Relaxed structures from a DFT study of gaseous Hf(OMe)4(NCMe); name: (acetonitrile)tetramethoxohafnium

They can include metastable forms and fragments. An ion may have rearranged or come apart. Learned potentials proposed many of the starting structures.

The neutral form of Hf(OMe)4(NCMe) (6 C, 15 H, 1 Hf, 1 N and 4 O atoms, singlet), relaxed in ωB97X-D3(BJ):
27
pbc="F F F"
Hf 0.712 -0.181 0.211
C -1.314 -1.13 2.616
O -0.232 -0.818 1.805
H -1.23 -0.632 3.6
H -2.273 -0.811 2.16
H -1.377 -2.22 2.797
C 3.836 -0.845 1.074
O 2.542 -0.683 0.6
H 4.373 0.122 1.11
H 3.837 -1.273 2.094
H 4.413 -1.527 0.422
C 0.486 3.049 -0.347
O 0.873 1.759 -0.018
H -0.589 3.098 -0.616
H 1.063 3.433 -1.209
H 0.649 3.743 0.5
C 1.19 -2.101 -2.244
O 0.449 -1.232 -1.437
H 2.213 -2.257 -1.852
H 1.278 -1.702 -3.272
H 0.698 -3.09 -2.31
C -4.062 0.995 -1.079
C -2.693 0.667 -0.685
N -1.621 0.405 -0.384
H -4.316 0.461 -2.005
H -4.758 0.696 -0.283
H -4.149 2.078 -1.249

The cation of Hf(OMe)4(NCMe) (6 C, 15 H, 1 Hf, 1 N and 4 O atoms, charge +1, doublet), relaxed in ωB97X-D3(BJ):
27
pbc="F F F"
Hf 0.176 -0.172 0.272
C -1.063 -1.218 3.158
O -0.592 -0.74 1.921
H -1.3 -0.376 3.827
H -1.973 -1.822 3.008
H -0.297 -1.85 3.636
C 3.425 -0.239 0.566
O 2.237 -0.763 1.016
H 3.313 0.48 -0.26
H 3.879 0.265 1.452
H 4.125 -1.067 0.338
C 1.198 2.979 0.044
O 0.794 1.634 0.101
H 0.323 3.635 -0.093
H 1.89 3.138 -0.8
H 1.705 3.269 0.979
C 0.939 -2.402 -2.072
O 0.603 -1.428 -1.115
H 1.693 -3.095 -1.662
H 1.349 -1.925 -2.977
H 0.047 -2.986 -2.349
C -4.186 0.887 -1.696
C -2.888 0.573 -1.114
N -1.867 0.326 -0.656
H -4.198 0.57 -2.749
H -4.971 0.355 -1.14
H -4.359 1.971 -1.634

The anion of Hf(OMe)4(NCMe) (6 C, 15 H, 1 Hf, 1 N and 4 O atoms, charge -1, doublet), relaxed in ωB97X-D3(BJ):
27
pbc="F F F"
Hf -0.041 -0.204 0.798
C -1.636 1.666 -1.347
O -1.387 0.912 -0.218
H -2.489 1.259 -1.933
H -1.895 2.716 -1.09
H -0.757 1.701 -2.024
C -2.67 -1.892 0.611
O -1.334 -1.726 0.956
H -3.297 -2.076 1.51
H -3.079 -1.001 0.093
H -2.805 -2.765 -0.061
C -0.894 2.154 2.674
O -0.116 1.046 2.364
H -0.261 3.041 2.886
H -1.51 1.972 3.58
H -1.584 2.423 1.849
C 2.87 -1.593 1.226
O 1.559 -1.221 1.435
H 3.537 -1.207 2.027
H 3.259 -1.208 0.26
H 2.984 -2.698 1.214
C 2.08 -0.326 -3.228
C 1.882 0.404 -1.911
N 1.166 0.128 -0.974
H 1.817 0.338 -4.067
H 1.461 -1.244 -3.281
H 3.141 -0.598 -3.349

The neutral form of Hf(OMe)3(NCMe) (5 C, 12 H, 1 Hf, 1 N and 3 O atoms, doublet), relaxed in ωB97X-D3(BJ):
22
pbc="F F F"
Hf 0.009 0.233 -0.27
C -0.591 3.495 -0.137
O -0.336 2.128 -0.246
H -1.351 3.811 -0.874
H -0.964 3.744 0.872
H 0.328 4.08 -0.319
C 3.223 -0.196 -0.974
O 1.878 -0.056 -0.634
H 3.764 -0.758 -0.192
H 3.334 -0.741 -1.928
H 3.705 0.792 -1.083
C -1.884 -1.094 -2.644
O -1.119 -0.605 -1.585
H -2.476 -0.285 -3.107
H -1.238 -1.538 -3.422
H -2.582 -1.873 -2.29
C -0.645 -2.175 3.479
C -0.745 -0.89 2.708
N -0.426 -0.6 1.569
H -0.194 -2.983 2.876
H -0.043 -2.01 4.386
H -1.649 -2.479 3.813

The cation of Hf(OMe)3(NCMe) (5 C, 12 H, 1 Hf, 1 N and 3 O atoms, charge +1, singlet), relaxed in ωB97X-D3(BJ):
22
pbc="F F F"
Hf 0.095 0.27 -0.369
C -0.672 3.381 0.401
O -0.386 2.012 0.194
H -1.426 3.722 -0.325
H -1.064 3.525 1.419
H 0.244 3.98 0.281
C 3.305 0.058 -1.084
O 1.952 0.06 -0.676
H 3.725 1.072 -1.002
H 3.882 -0.622 -0.44
H 3.383 -0.284 -2.128
C -1.69 -0.689 -2.968
O -0.98 -0.381 -1.786
H -2.311 0.169 -3.269
H -0.986 -0.93 -3.779
H -2.342 -1.558 -2.789
C -0.888 -2.587 3.443
C -0.595 -1.737 2.3
N -0.364 -1.066 1.399
H -0.775 -2.001 4.367
H -1.921 -2.958 3.362
H -0.188 -3.435 3.452

The anion of Hf(OMe)3(NCMe) (5 C, 12 H, 1 Hf, 1 N and 3 O atoms, charge -1, singlet), relaxed in ωB97X-D3(BJ):
22
pbc="F F F"
Hf 0.033 0.315 -0.675
C -0.655 3.274 0.129
O -0.2 2.3 -0.761
H -1.53 3.815 -0.287
H -0.958 2.837 1.099
H 0.133 4.031 0.327
C 3.169 -0.437 -0.518
O 1.959 -0.031 -1.062
H 3.048 -0.85 0.503
H 3.644 -1.225 -1.14
H 3.888 0.406 -0.455
C -2.202 -1.2 -2.573
O -1.099 -0.55 -2.048
H -2.885 -0.492 -3.086
H -1.901 -1.964 -3.318
H -2.789 -1.715 -1.787
C -0.195 -1.724 2.917
C -0.817 -0.447 2.344
N -0.486 -0.211 1.127
H 0.467 -2.25 2.192
H 0.378 -1.474 3.829
H -1.002 -2.406 3.243
